Relaxed structures from a DFT study of Sn on Hf's site in free-standing monolayer 1T-HfSe2

They can include metastable forms and reference structures, such as a clean host or a free molecule. Learned potentials proposed many of the starting structures, and made any amorphous part.

A slab (Hf35Se72Sn, charge +2), relaxed in r2SCAN+rVV10:
108
Lattice="22.5286 0 0 -11.2643 19.5103 0 0 0 19" pbc="T T F"
Se 1.903 1.018 7.812
Se -0.085 4.352 7.785
Se 3.865 4.35 7.782
Se 1.885 7.633 7.839
Se 7.667 4.391 7.903
Se 18.618 4.388 7.9
Se -1.942 7.614 7.919
Se 5.707 7.615 7.927
Se -0.009 10.87 7.93
Se 3.777 10.874 7.942
Se 11.25 17.242 7.934
Se -7.515 17.253 7.917
Se 5.578 1.092 8
Se 9.405 1.101 8.035
Se 20.708 1.072 8.024
Se 9.429 7.569 8.042
Se 16.865 7.566 8.036
Se -3.785 10.839 7.979
Se 7.547 10.839 8
Se 11.272 10.783 8.028
Se 15.015 10.781 8.016
Se 13.138 13.968 7.956
Se -5.636 14.069 7.98
Se -1.882 14.103 7.981
Se 1.887 14.115 7.991
Se 5.647 14.106 8.01
Se 9.39 14.063 8.01
Se -3.763 17.346 7.985
Se 7.514 17.344 8.027
Se 0.007 17.354 8.015
Se 3.765 17.352 8.036
Se 13.154 1.098 8.077
Se 16.893 1.095 8.06
Se 11.292 4.331 8.084
Se 15.01 4.328 8.092
Se 13.147 7.551 8.081
Hf 1.9 3.357 9.096
Hf 5.848 3.382 9.276
Hf 20.444 3.377 9.257
Hf 0 6.554 9.387
Hf 3.763 6.568 9.39
Hf -7.555 19.364 9.419
Hf -1.862 9.778 9.486
Hf 1.879 9.786 9.453
Hf 5.629 9.782 9.499
Hf -3.74 12.994 9.536
Hf 0.004 13.023 9.528
Hf 3.757 13.018 9.548
Hf 13.141 16.129 9.469
Hf -5.617 16.201 9.539
Hf -1.878 16.258 9.548
Sn -11.175 19.397 9.509
Hf -3.768 19.499 9.533
Hf 9.461 3.233 9.639
Hf -3.776 6.585 9.578
Hf 7.545 6.584 9.581
Hf 13.145 9.731 9.619
Hf -5.64 9.769 9.579
Hf 9.403 9.768 9.593
Hf 7.506 12.999 9.566
Hf 11.259 12.964 9.575
Hf 15.025 12.964 9.555
Hf 1.882 16.25 9.581
Hf 5.642 16.248 9.586
Hf 9.38 16.213 9.575
Hf -0.003 19.482 9.586
Hf 3.751 19.479 9.607
Hf 7.495 19.492 9.581
Hf 13.148 3.243 9.66
Hf 16.837 3.233 9.661
Hf 11.278 6.505 9.664
Hf 15.017 6.506 9.663
Se 1.886 5.388 10.845
Se 7.392 2.213 11.047
Se -1.803 5.35 10.964
Se 5.57 5.346 10.969
Se 0.021 8.643 11.004
Se 3.737 8.638 11.011
Se 18.912 2.229 11.062
Se -3.704 8.679 11.115
Se 7.469 8.672 11.126
Se -5.61 11.915 11.12
Se -1.865 11.911 11.081
Se 1.873 11.894 11.068
Se 5.62 11.901 11.102
Se 9.376 11.909 11.144
Se 13.152 11.916 11.137
Se -7.503 15.136 11.084
Se 11.279 15.133 11.101
Se -3.762 15.172 11.104
Se -0.014 15.165 11.111
Se 3.755 15.161 11.132
Se 7.517 15.159 11.142
Se -9.322 18.237 11.066
Se -1.916 18.427 11.118
Se 9.433 18.427 11.12
Se -5.69 18.456 11.057
Se 3.055 2.008 11.15
Se 0.624 2.089 11.166
Se 11.249 2.139 11.198
Se 15.038 2.143 11.21
Se 9.352 5.418 11.159
Se 13.148 5.408 11.218
Se 16.945 5.426 11.164
Se 11.257 8.678 11.184
Se 15.042 8.681 11.179
Se 1.874 18.411 11.156
Se 5.666 18.424 11.162

A slab (Hf35Se72Sn, charge +2), relaxed in r2SCAN+rVV10:
108
Lattice="22.5286 0 0 -11.2643 19.5103 0 0 0 19" pbc="T T F"
Se 1.989 1.134 7.745
Se 20.54 1.133 7.745
Se 0.001 4.389 7.848
Se 5.788 1.141 7.922
Se 16.744 1.139 7.926
Se 3.836 4.377 7.943
Se 18.695 4.375 7.941
Se -1.897 7.629 7.95
Se 11.263 17.216 7.896
Se 1.9 7.629 7.952
Se 5.679 7.6 8.027
Se 16.852 7.599 8.022
Se 11.264 10.732 8.036
Se 7.527 10.827 8.049
Se 15.002 10.827 8.044
Se -3.774 10.861 8.022
Se 0.002 10.874 8.009
Se 3.776 10.862 8.028
Se 9.408 14.007 8.002
Se 13.12 14.007 7.999
Se -5.655 14.098 8.044
Se -1.883 14.11 8.05
Se 9.406 1.082 8.124
Se 13.127 1.082 8.125
Se 7.551 4.323 8.077
Se 11.266 4.31 8.127
Se 14.98 4.321 8.077
Se 9.397 7.54 8.079
Se 13.132 7.54 8.077
Se 1.887 14.11 8.053
Se 5.656 14.098 8.05
Se -7.598 17.332 8.058
Se 7.597 17.33 8.061
Se -3.753 17.36 8.078
Se 0.002 17.362 8.108
Se 3.755 17.359 8.083
Sn 0.001 0.081 9.094
Hf 3.949 0.142 9.271
Hf 18.583 0.139 9.275
Hf -1.88 3.321 9.392
Hf 1.883 3.322 9.393
Hf -3.745 6.532 9.513
Hf 0.001 6.547 9.46
Hf 3.747 6.533 9.516
Hf 9.42 16.106 9.548
Hf 13.108 16.106 9.545
Hf 5.663 3.337 9.607
Hf 16.869 3.336 9.608
Hf 7.526 6.524 9.635
Hf 15.005 6.523 9.631
Hf -5.621 9.744 9.587
Hf 5.623 9.744 9.594
Hf 9.391 9.721 9.631
Hf 13.14 9.722 9.627
Hf -1.877 9.779 9.551
Hf 1.878 9.779 9.554
Hf 7.497 12.949 9.614
Hf 11.265 12.908 9.568
Hf 15.033 12.949 9.608
Hf -3.761 13.014 9.595
Hf 0.001 13.009 9.601
Hf 3.761 13.014 9.602
Hf -1.88 16.237 9.626
Hf 1.881 16.237 9.63
Hf -5.65 16.259 9.588
Hf 5.651 16.258 9.595
Hf 9.395 3.253 9.702
Hf 13.137 3.253 9.702
Hf 11.266 6.479 9.676
Hf -3.696 19.492 9.679
Hf 0.001 19.505 9.692
Hf 3.699 19.491 9.682
Se 0.001 2.148 10.864
Se 3.673 2.092 10.977
Se 18.859 2.093 10.979
Se -1.856 5.398 11.019
Se 1.857 5.398 11.02
Se 0 8.648 11.08
Se -3.735 8.662 11.115
Se 3.736 8.661 11.119
Se -1.883 11.917 11.141
Se 1.882 11.917 11.144
Se 11.266 15.007 11.135
Se -7.554 15.194 11.145
Se -5.77 18.489 11.075
Se 5.772 18.49 11.08
Se 7.461 2.172 11.193
Se 15.07 2.173 11.194
Se 5.577 5.423 11.152
Se 9.37 5.425 11.229
Se 13.162 5.426 11.228
Se 16.954 5.424 11.15
Se 7.485 8.66 11.183
Se 11.267 8.664 11.201
Se 15.047 8.66 11.179
Se -5.633 11.922 11.161
Se 5.635 11.921 11.167
Se 9.38 11.884 11.165
Se 13.153 11.884 11.161
Se -3.794 15.182 11.164
Se -0.001 15.163 11.182
Se 3.794 15.182 11.17
Se 7.556 15.193 11.151
Se -10.018 18.247 11.192
Se 10.013 18.246 11.193
Se -1.898 18.403 11.233
Se 1.898 18.404 11.236
Se 11.265 2.157 11.255

A slab (Hf35Se72Sn, charge +2), relaxed in r2SCAN+rVV10:
108
Lattice="22.5286 0 0 -11.2643 19.5103 0 0 0 19" pbc="T T F"
Se -1.854 7.571 7.722
Se 1.921 7.567 7.736
Se 16.878 7.573 7.703
Se -3.775 10.847 7.654
Se 0.018 10.841 7.681
Se 3.776 10.817 7.744
Se 14.97 10.852 7.688
Se -5.675 14.128 7.665
Se -1.882 14.117 7.665
Se 1.888 14.083 7.724
Se 13.027 14.161 7.744
Se -7.607 17.379 7.747
Se -3.765 17.391 7.705
Se 0.003 17.356 7.726
Se 17.031 1.006 7.84
Se 5.693 1.132 7.752
Se 9.419 1.097 7.77
Se 13.189 1.077 7.766
Se 1.958 1.199 7.8
Se 7.554 4.343 7.789
Se 11.315 4.322 7.789
Se 15.096 4.288 7.791
Se 3.815 4.38 7.792
Se 5.667 7.579 7.792
Se 9.413 7.574 7.793
Se 13.158 7.562 7.767
Se 7.522 10.819 7.798
Se 11.245 10.837 7.785
Se 5.631 14.042 7.801
Se 3.767 17.306 7.777
Se 10.956 17.354 7.811
Se -0.062 4.256 7.898
Se 18.897 4.283 7.868
Se 9.351 14.07 7.859
Se 7.469 17.212 7.887
Se 21.31 0.093 8.102
Hf 3.754 0.108 9.224
Hf -3.798 6.595 9.248
Hf -5.646 9.79 9.225
Hf -1.885 9.792 9.203
Hf -3.771 13.043 9.189
Hf -0.031 13.011 9.235
Hf 15.014 13.007 9.213
Hf -5.627 16.316 9.223
Hf 7.507 0.011 9.334
Hf 1.989 3.246 9.316
Hf 9.43 3.242 9.345
Hf 13.179 3.235 9.347
Hf 5.701 3.276 9.35
Hf 11.284 6.482 9.347
Hf 15.019 6.489 9.329
Hf 0.09 6.601 9.289
Hf 5.626 9.709 9.345
Hf 13.137 9.736 9.311
Hf 1.89 9.785 9.274
Hf 3.715 12.974 9.314
Hf -9.363 16.225 9.337
Hf 1.842 16.238 9.291
Hf -1.885 16.268 9.256
Hf -0.01 19.503 9.315
Hf 3.722 19.478 9.313
Hf 16.941 3.232 9.37
Hf 3.79 6.497 9.379
Hf 7.543 6.5 9.361
Hf 9.395 9.719 9.363
Hf 7.455 12.903 9.392
Hf 11.245 12.95 9.387
Hf 5.546 16.156 9.386
Hf 7.422 19.295 9.446
Hf 9.279 16.064 9.532
Hf -1.839 3.595 9.658
Sn 22.335 0.059 10.486
Se 18.939 2.048 10.829
Se -3.766 8.729 10.799
Se -0.026 8.716 10.827
Se 15.058 8.687 10.834
Se -1.92 11.937 10.773
Se 1.814 11.909 10.843
Se -5.651 11.962 10.773
Se -7.52 15.196 10.822
Se -3.793 15.175 10.781
Se -0.047 15.156 10.823
Se -5.64 18.426 10.83
Se 11.308 2.146 10.893
Se 15.08 2.129 10.895
Se 3.805 2.169 10.909
Se 7.545 2.163 10.904
Se 5.663 5.422 10.924
Se 9.426 5.409 10.91
Se 13.188 5.404 10.898
Se 16.946 5.425 10.871
Se 1.894 5.478 10.894
Se 3.734 8.703 10.886
Se 7.515 8.66 10.917
Se 11.301 8.662 10.899
Se 5.578 11.889 10.916
Se 9.383 11.884 10.937
Se 13.19 11.928 10.851
Se 3.66 15.116 10.906
Se 11.293 15.147 10.934
Se -1.859 18.402 10.857
Se 1.894 18.4 10.87
Se -1.885 5.662 11.012
Se 7.389 15.068 11.011
Se 5.581 18.339 10.962
Se -9.274 18.385 10.997
Se 0.085 2.472 11.218
Se 9.119 18.164 11.346

A slab (Hf35Se72Sn, charge +2), relaxed in r2SCAN+rVV10:
108
Lattice="22.5286 0 0 -11.2643 19.5103 0 0 0 19" pbc="T T F"
Se 1.906 1.098 7.917
Se 5.646 1.085 7.929
Se 9.396 1.084 7.941
Se 16.882 1.085 7.949
Se 20.617 1.097 7.925
Se -0.002 4.342 7.93
Se 3.765 4.346 7.927
Se 7.517 4.341 7.937
Se 11.269 4.339 7.946
Se 15.016 4.338 7.949
Se 18.761 4.344 7.938
Se -1.881 7.594 7.938
Se 1.88 7.597 7.936
Se 5.639 7.596 7.943
Se 9.392 7.592 7.95
Se 16.892 7.591 7.947
Se -3.755 10.84 7.948
Se -5.63 14.084 7.946
Se -7.506 17.334 7.939
Se -3.747 17.338 7.94
Se 11.261 17.301 7.932
Se 13.142 1.083 7.952
Se 13.141 7.589 7.952
Se 0.002 10.844 7.95
Se 3.757 10.845 7.956
Se 7.511 10.84 7.959
Se 11.264 10.837 7.959
Se 15.018 10.835 7.952
Se -1.873 14.089 7.952
Se 1.88 14.091 7.962
Se 5.631 14.087 7.964
Se 9.383 14.076 7.959
Se 13.142 14.075 7.95
Se 0.005 17.339 7.954
Se 3.752 17.339 7.96
Se 7.502 17.335 7.956
Sn 0.001 -0.001 9.497
Hf 3.775 0 9.491
Hf 7.515 0 9.495
Hf 11.265 0 9.51
Hf 15.014 -0.001 9.517
Hf 18.754 0 9.507
Hf -1.887 3.267 9.492
Hf 1.888 3.268 9.485
Hf 5.637 3.254 9.493
Hf 9.389 3.252 9.499
Hf 13.141 3.252 9.509
Hf 16.893 3.254 9.512
Hf -3.756 6.507 9.501
Hf 0.001 6.507 9.487
Hf 3.758 6.507 9.493
Hf 7.512 6.504 9.502
Hf 11.265 6.503 9.511
Hf 15.018 6.504 9.509
Hf -5.631 9.755 9.51
Hf -1.877 9.757 9.506
Hf 1.878 9.756 9.509
Hf 5.633 9.755 9.514
Hf 9.388 9.753 9.518
Hf 13.142 9.754 9.516
Hf -7.506 13.002 9.511
Hf -3.753 13.006 9.51
Hf 0.001 13.007 9.516
Hf 3.754 13.005 9.525
Hf 7.508 13.002 9.526
Hf 11.265 13.002 9.525
Hf -9.377 16.242 9.505
Hf 9.377 16.242 9.514
Hf -5.628 16.256 9.495
Hf -1.876 16.257 9.51
Hf 1.876 16.257 9.522
Hf 5.628 16.256 9.518
Se 3.759 2.172 11.047
Se 0.003 2.206 11.064
Se 7.509 2.168 11.055
Se 11.261 2.17 11.066
Se 15.017 2.171 11.072
Se 18.774 2.174 11.061
Se -1.876 5.428 11.056
Se 1.88 5.427 11.051
Se 5.632 5.418 11.055
Se 9.385 5.417 11.064
Se 13.142 5.419 11.07
Se 16.898 5.423 11.067
Se -3.753 8.67 11.066
Se 0 8.667 11.061
Se 3.754 8.666 11.065
Se 7.509 8.665 11.071
Se 11.265 8.667 11.075
Se 15.021 8.669 11.072
Se -5.629 11.921 11.07
Se -1.878 11.92 11.071
Se 1.874 11.918 11.077
Se 5.63 11.916 11.082
Se 9.388 11.917 11.082
Se 13.147 11.92 11.077
Se -7.499 15.17 11.067
Se -3.755 15.175 11.066
Se -0.004 15.173 11.077
Se 3.752 15.173 11.083
Se 7.505 15.169 11.083
Se 11.268 15.173 11.072
Se -9.353 18.413 11.071
Se -5.622 18.426 11.056
Se -1.88 18.428 11.065
Se 1.873 18.429 11.076
Se 5.625 18.428 11.078
Se 9.361 18.414 11.08

A slab (Hf35Se72Sn), relaxed in r2SCAN+rVV10:
108
Lattice="22.5286 0 0 -11.2643 19.5103 0 0 0 19" pbc="T T F"
Se 1.909 1.098 7.916
Se 5.648 1.088 7.938
Se 16.882 1.085 7.942
Se 20.619 1.096 7.921
Se -0.001 4.344 7.924
Se 3.77 4.346 7.931
Se 18.76 4.343 7.929
Se -1.882 7.596 7.932
Se 1.884 7.596 7.936
Se 16.887 7.592 7.945
Se -3.758 10.842 7.949
Se 0.002 10.845 7.948
Se -7.503 17.332 7.945
Se 11.262 17.3 7.935
Se 9.392 1.086 7.954
Se 13.137 1.085 7.954
Se 7.518 4.342 7.953
Se 11.264 4.341 7.959
Se 15.011 4.339 7.95
Se 5.641 7.594 7.953
Se 9.39 7.591 7.965
Se 13.136 7.589 7.962
Se 3.76 10.842 7.957
Se 7.513 10.837 7.967
Se 11.262 10.835 7.97
Se 15.013 10.837 7.958
Se -5.632 14.084 7.953
Se -1.876 14.091 7.956
Se 1.879 14.091 7.96
Se 5.632 14.085 7.961
Se 9.385 14.075 7.961
Se 13.14 14.074 7.956
Se -3.748 17.341 7.951
Se 0.001 17.342 7.959
Se 3.75 17.34 7.956
Se 7.502 17.333 7.952
Sn 0 -0.001 9.487
Hf 3.776 0.001 9.49
Hf 7.516 0.001 9.507
Hf 11.264 0 9.514
Hf 15.013 0 9.508
Hf 18.752 0 9.499
Hf -1.889 3.272 9.482
Hf 1.887 3.271 9.48
Hf 5.635 3.254 9.503
Hf 9.388 3.253 9.513
Hf 13.139 3.253 9.512
Hf 16.891 3.255 9.502
Hf -3.758 6.509 9.49
Hf 0.001 6.509 9.477
Hf 3.758 6.509 9.496
Hf 7.512 6.504 9.515
Hf 11.265 6.503 9.523
Hf 15.017 6.504 9.509
Hf -5.632 9.755 9.507
Hf -1.877 9.757 9.499
Hf 1.877 9.757 9.504
Hf 5.632 9.755 9.518
Hf 9.387 9.753 9.528
Hf 13.141 9.754 9.523
Hf -7.506 13.001 9.515
Hf -3.753 13.007 9.51
Hf 0 13.007 9.512
Hf 3.753 13.006 9.519
Hf 7.506 13.001 9.523
Hf 11.263 13.002 9.53
Hf -9.376 16.237 9.506
Hf 9.373 16.241 9.513
Hf -5.628 16.257 9.5
Hf -1.877 16.257 9.514
Hf 1.875 16.257 9.517
Hf 5.626 16.256 9.508
Se 0.001 2.203 11.049
Se 3.755 2.172 11.044
Se 18.773 2.175 11.047
Se -1.877 5.429 11.043
Se 1.875 5.427 11.044
Se 7.508 2.168 11.063
Se 11.265 2.169 11.07
Se 15.021 2.17 11.063
Se 5.627 5.419 11.061
Se 9.385 5.418 11.075
Se 13.145 5.418 11.072
Se 16.902 5.421 11.056
Se -3.752 8.669 11.055
Se -0.002 8.667 11.05
Se 3.75 8.668 11.063
Se 7.507 8.668 11.078
Se 11.266 8.669 11.083
Se 15.024 8.668 11.07
Se -5.629 11.919 11.068
Se -1.877 11.918 11.064
Se 1.874 11.918 11.069
Se 5.628 11.92 11.078
Se 9.385 11.921 11.084
Se 13.146 11.921 11.079
Se -7.5 15.171 11.068
Se -3.755 15.173 11.066
Se -0.001 15.172 11.072
Se 3.752 15.174 11.073
Se 7.501 15.171 11.076
Se 11.266 15.174 11.07
Se -9.359 18.416 11.061
Se -5.627 18.426 11.06
Se -1.878 18.427 11.068
Se 1.876 18.428 11.07
Se 5.624 18.427 11.066
Se 9.36 18.416 11.068

A slab (Hf35Se72Sn, net moment 2 μB), relaxed in r2SCAN+rVV10:
108
Lattice="22.5286 0 0 -11.2643 19.5103 0 0 0 19" pbc="T T F"
Se 1.961 1.133 7.936
Se 5.661 1.091 7.94
Se 9.392 1.083 7.942
Se 13.133 1.083 7.936
Se 16.868 1.091 7.928
Se 20.573 1.132 7.928
Se 7.515 4.339 7.938
Se 11.263 4.336 7.933
Se 15.013 4.339 7.93
Se 0.003 4.354 7.944
Se 3.774 4.357 7.942
Se 18.756 4.357 7.933
Se -1.875 7.595 7.947
Se 1.877 7.594 7.949
Se 5.634 7.592 7.943
Se 9.387 7.585 7.934
Se 13.14 7.586 7.931
Se 16.895 7.594 7.938
Se -3.75 10.841 7.946
Se 3.751 10.839 7.945
Se 7.504 10.832 7.937
Se 11.264 10.83 7.93
Se 15.024 10.834 7.937
Se -5.624 14.088 7.946
Se 1.874 14.089 7.948
Se 5.624 14.086 7.94
Se 9.378 14.062 7.929
Se 13.152 14.064 7.932
Se -7.492 17.335 7.941
Se -3.749 17.339 7.948
Se -0.002 17.338 7.944
Se 3.747 17.337 7.939
Se 7.493 17.333 7.931
Se 11.266 17.25 7.928
Se 0 10.84 7.951
Se -1.876 14.09 7.95
Sn 0.001 -0.001 9.494
Hf 3.766 0 9.506
Hf 7.505 0.001 9.505
Hf 11.264 0 9.499
Hf 15.024 0 9.494
Hf 18.762 0 9.492
Hf 9.386 3.25 9.494
Hf 13.142 3.249 9.488
Hf -1.883 3.261 9.502
Hf 1.882 3.262 9.509
Hf 5.629 3.251 9.499
Hf 16.898 3.251 9.488
Hf -3.752 6.499 9.499
Hf 0.001 6.501 9.511
Hf 3.753 6.499 9.506
Hf 7.508 6.504 9.494
Hf 11.265 6.503 9.49
Hf 15.022 6.504 9.488
Hf -5.632 9.755 9.499
Hf -1.879 9.753 9.51
Hf 1.879 9.753 9.51
Hf 5.632 9.755 9.501
Hf 9.386 9.756 9.489
Hf 13.143 9.758 9.488
Hf -7.512 13.011 9.499
Hf -3.757 13.006 9.509
Hf 0 13.007 9.508
Hf 3.757 13.005 9.505
Hf 7.513 13.011 9.495
Hf 11.263 13.009 9.487
Hf -9.382 16.248 9.499
Hf 9.379 16.25 9.494
Hf -5.634 16.26 9.51
Hf -1.879 16.261 9.509
Hf 1.877 16.261 9.505
Hf 5.632 16.259 9.5
Se 15.013 2.172 11.05
Se 13.141 5.42 11.047
Se 11.265 8.67 11.047
Se 3.772 2.176 11.068
Se 7.518 2.173 11.059
Se 11.266 2.171 11.054
Se 18.756 2.174 11.057
Se -0.002 2.258 11.071
Se -1.888 5.447 11.067
Se 1.886 5.449 11.072
Se 5.642 5.424 11.06
Se 9.39 5.421 11.051
Se 16.888 5.422 11.052
Se -3.76 8.676 11.06
Se 0 8.68 11.068
Se 3.76 8.679 11.063
Se 7.515 8.671 11.054
Se 15.015 8.668 11.051
Se -5.63 11.916 11.06
Se -1.876 11.924 11.066
Se 1.877 11.925 11.065
Se 5.63 11.918 11.058
Se 9.388 11.915 11.05
Se 13.139 11.914 11.051
Se -7.491 15.151 11.065
Se -3.747 15.17 11.067
Se 0.001 15.174 11.064
Se 3.749 15.171 11.061
Se 7.489 15.153 11.059
Se 11.262 15.155 11.056
Se -9.309 18.379 11.069
Se -5.603 18.419 11.07
Se -1.869 18.427 11.061
Se 1.872 18.427 11.056
Se 5.603 18.42 11.058
Se 9.304 18.378 11.062

A slab (Hf35Se72Sn, charge +1, net moment 1 μB), relaxed in r2SCAN+rVV10:
108
Lattice="22.5286 0 0 -11.2643 19.5103 0 0 0 19" pbc="T T F"
Se 1.91 1.103 7.926
Se 5.647 1.089 7.942
Se 9.391 1.087 7.949
Se 13.139 1.086 7.95
Se 16.884 1.088 7.946
Se 20.62 1.1 7.932
Se 0 4.343 7.943
Se 3.766 4.346 7.942
Se 7.515 4.339 7.949
Se 18.763 4.344 7.944
Se -1.88 7.592 7.945
Se 1.88 7.593 7.944
Se 5.637 7.59 7.948
Se 16.893 7.589 7.948
Se -3.755 10.839 7.948
Se 0 10.84 7.948
Se 3.755 10.84 7.949
Se 7.51 10.836 7.95
Se 15.019 10.836 7.948
Se -5.63 14.086 7.945
Se -1.877 14.091 7.948
Se 1.877 14.091 7.949
Se 5.63 14.088 7.948
Se 9.384 14.079 7.947
Se 13.143 14.078 7.944
Se -7.504 17.339 7.943
Se -3.749 17.343 7.944
Se 0 17.343 7.949
Se 3.751 17.343 7.948
Se 7.503 17.339 7.947
Se 11.262 17.306 7.931
Se 11.265 4.338 7.951
Se 15.016 4.338 7.951
Se 9.389 7.587 7.951
Se 13.14 7.587 7.951
Se 11.264 10.836 7.952
Sn 0 -0.001 9.497
Hf 3.775 0.003 9.496
Hf 7.515 0.001 9.505
Hf 11.264 0 9.508
Hf 15.013 0.001 9.508
Hf 18.752 -0.002 9.505
Hf -1.888 3.269 9.501
Hf 1.889 3.27 9.498
Hf 5.637 3.256 9.509
Hf 9.389 3.253 9.508
Hf 13.14 3.254 9.509
Hf 16.892 3.254 9.513
Hf -3.757 6.508 9.505
Hf 0.001 6.508 9.496
Hf 3.758 6.509 9.504
Hf 7.512 6.505 9.508
Hf 11.265 6.504 9.512
Hf 15.018 6.505 9.508
Hf -5.632 9.755 9.507
Hf -1.878 9.757 9.506
Hf 1.876 9.757 9.506
Hf 5.632 9.756 9.508
Hf 9.388 9.754 9.509
Hf 13.142 9.755 9.509
Hf -7.507 13.003 9.505
Hf -3.755 13.007 9.506
Hf -0.001 13.007 9.506
Hf 3.752 13.005 9.508
Hf 7.507 13.002 9.507
Hf 11.263 13.004 9.514
Hf -9.378 16.241 9.501
Hf 9.372 16.243 9.507
Hf -5.629 16.259 9.496
Hf -1.878 16.257 9.507
Hf 1.874 16.258 9.508
Hf 5.624 16.255 9.501
Se 0.001 2.2 11.068
Se 3.759 2.171 11.058
Se 7.511 2.168 11.065
Se 11.264 2.168 11.067
Se 15.016 2.168 11.068
Se 18.771 2.171 11.061
Se -1.878 5.429 11.062
Se 1.879 5.429 11.061
Se 5.632 5.422 11.064
Se 9.387 5.42 11.068
Se 13.142 5.42 11.068
Se 16.896 5.423 11.066
Se -3.755 8.673 11.064
Se -0.001 8.673 11.062
Se 3.754 8.673 11.064
Se 7.509 8.671 11.067
Se 11.264 8.672 11.069
Se 15.019 8.671 11.067
Se -5.631 11.922 11.065
Se -1.877 11.923 11.064
Se 1.875 11.923 11.066
Se 5.629 11.921 11.066
Se 9.385 11.921 11.068
Se 13.144 11.921 11.067
Se -7.502 15.17 11.063
Se -3.754 15.174 11.062
Se -0.001 15.173 11.066
Se 3.752 15.173 11.065
Se 7.5 15.167 11.067
Se 11.266 15.171 11.062
Se -9.358 18.412 11.069
Se -5.625 18.424 11.061
Se -1.877 18.426 11.065
Se 1.874 18.425 11.066
Se 5.621 18.423 11.066
Se 9.357 18.41 11.074

A slab (Hf35Se72Sn, charge +2), relaxed in HSE06:
108
Lattice="22.623 0 0 -11.3115 19.5921 0 0 0 19" pbc="T T F"
Se -1.863 7.617 7.744
Se 16.948 7.617 7.717
Se -3.791 10.897 7.68
Se 0.018 10.89 7.711
Se 15.032 10.896 7.709
Se 1.892 14.137 7.746
Se -5.698 14.184 7.684
Se -1.891 14.175 7.688
Se -7.638 17.448 7.748
Se -0.002 17.428 7.737
Se -3.78 17.465 7.716
Se 17.096 1.009 7.827
Se 5.725 1.145 7.755
Se 9.455 1.105 7.778
Se 13.236 1.084 7.763
Se 1.978 1.222 7.787
Se 11.357 4.346 7.797
Se 15.154 4.315 7.788
Se 3.836 4.413 7.804
Se 7.584 4.369 7.805
Se 1.931 7.61 7.763
Se 5.687 7.615 7.822
Se 9.447 7.609 7.816
Se 13.208 7.599 7.782
Se 3.79 10.861 7.777
Se 7.547 10.857 7.827
Se 11.288 10.879 7.808
Se 5.648 14.088 7.819
Se 13.083 14.207 7.756
Se 3.776 17.371 7.779
Se 10.983 17.378 7.773
Se -0.065 4.299 7.904
Se 18.975 4.326 7.866
Se 9.381 14.111 7.874
Se 7.493 17.268 7.88
Se 21.452 0.011 8.051
Hf 3.772 0.118 9.213
Hf -1.894 9.84 9.233
Hf -3.789 13.101 9.216
Hf 15.077 13.059 9.232
Hf -5.65 16.388 9.234
Hf 7.538 0.015 9.343
Hf 1.999 3.263 9.312
Hf 13.233 3.251 9.347
Hf 15.081 6.518 9.338
Hf -3.819 6.638 9.267
Hf 0.092 6.641 9.312
Hf -5.673 9.837 9.251
Hf 1.896 9.83 9.311
Hf 13.19 9.776 9.334
Hf 3.726 13.026 9.343
Hf -0.034 13.07 9.263
Hf -9.392 16.282 9.339
Hf -1.896 16.339 9.273
Hf 1.845 16.308 9.303
Hf -0.013 19.588 9.322
Hf 3.734 19.562 9.304
Hf 17.011 3.248 9.356
Hf 5.725 3.295 9.363
Hf 9.468 3.258 9.358
Hf 3.804 6.526 9.407
Hf 7.574 6.528 9.387
Hf 11.33 6.51 9.364
Hf 5.646 9.747 9.383
Hf 9.433 9.758 9.393
Hf 7.481 12.948 9.418
Hf 11.291 13.001 9.407
Hf 5.559 16.215 9.389
Hf 7.446 19.358 9.428
Hf 9.304 16.118 9.536
Hf -1.854 3.64 9.657
Sn 22.434 0.05 10.441
Se 19.027 2.05 10.795
Se -3.786 8.768 10.826
Se -5.678 12.016 10.799
Se -1.931 11.994 10.803
Se -3.814 15.249 10.801
Se -0.048 15.229 10.844
Se -7.554 15.264 10.835
Se -5.675 18.513 10.833
Se 15.148 2.138 10.887
Se 3.814 2.177 10.91
Se 7.576 2.174 10.917
Se 11.359 2.157 10.901
Se 5.686 5.44 10.949
Se 9.468 5.429 10.93
Se 13.244 5.422 10.907
Se 17.013 5.441 10.874
Se 1.895 5.491 10.91
Se 3.746 8.738 10.922
Se 11.349 8.695 10.923
Se 15.119 8.719 10.854
Se -0.03 8.756 10.858
Se 5.598 11.941 10.949
Se 1.819 11.966 10.877
Se 13.243 11.979 10.872
Se 3.675 15.189 10.924
Se 11.337 15.219 10.938
Se -1.868 18.487 10.869
Se 1.905 18.485 10.874
Se -1.896 5.694 11.034
Se 7.547 8.694 10.951
Se 9.422 11.935 10.964
Se 7.414 15.136 11.025
Se 5.608 18.423 10.953
Se -9.328 18.466 10.979
Se 0.07 2.457 11.188
Se 9.166 18.257 11.32
